Relaxed crystal structures

Rb2PrCl5 (Pnma), relaxed in r2SCAN+rVV10:
{"group": "Pnma", "cell": {"a": 12.927, "b": 8.947, "c": 8.111}, "sites": [["Rb", "8d", 0.1705, 0.0076, 0.0613], ["Pr", "4c", 0.0065, 0.25, 0.5749], ["Cl", "4c", 0.0081, 0.25, 0.9198], ["Cl", "4c", 0.183, 0.25, 0.3796], ["Cl", "4c", 0.2962, 0.25, 0.8438], ["Cl", "8d", 0.0723, 0.5438, 0.6686]]}

Cs2YbCl4 (I4/mmm), relaxed in r2SCAN+rVV10:
{"group": "I4/mmm", "cell": {"a": 5.325, "c": 17.134}, "sites": [["Cs", "4e", 0, 0, 0.3571], ["Yb", "2a", 0, 0, 0], ["Cl", "4c", 0, 0.5, 0], ["Cl", "4e", 0, 0, 0.1585]]}

TlSrCl3 (Cmcm), relaxed in r2SCAN+rVV10:
{"group": "Cmcm", "cell": {"a": 4.273, "b": 13.341, "c": 10.609}, "sites": [["Tl", "4c", 0, 0.2522, 0.25], ["Sr", "4a", 0, 0, 0], ["Cl", "4c", 0, 0.9229, 0.25], ["Cl", "8f", 0, 0.3605, 0.5525]]}

TlSrCl3 (Pnma), relaxed in r2SCAN:
{"group": "Pnma", "cell": {"a": 7.983, "b": 10.848, "c": 7.448}, "sites": [["Tl", "4c", 0.0745, 0.25, 0.9738], ["Sr", "4b", 0, 0, 0.5], ["Cl", "4c", 0.4593, 0.25, 0.1236], ["Cl", "8d", 0.308, 0.0598, 0.6839]]}

Ba2TmCl7 (P21/c), relaxed in r2SCAN+rVV10:
{"group": "P2_1/c", "cell": {"a": 6.735, "b": 15.443, "c": 10.448, "beta": 90.53}, "sites": [["Ba", "4e", 0.2362, 0.061, 0.3236], ["Ba", "4e", 0.2364, 0.72, 0.4509], ["Tm", "4e", 0.2834, 0.1268, 0.7818], ["Cl", "4e", 0.0123, 0.2431, 0.3017], ["Cl", "4e", 0.0138, 0.1051, 0.5864], ["Cl", "4e", 0.21, 0.5404, 0.2858], ["Cl", "4e", 0.2103, 0.1389, 0.0283], ["Cl", "4e", 0.3694, 0.5701, 0.6226], ["Cl", "4e", 0.4993, 0.2288, 0.2957], ["Cl", "4e", 0.5018, 0.1045, 0.5715]]}
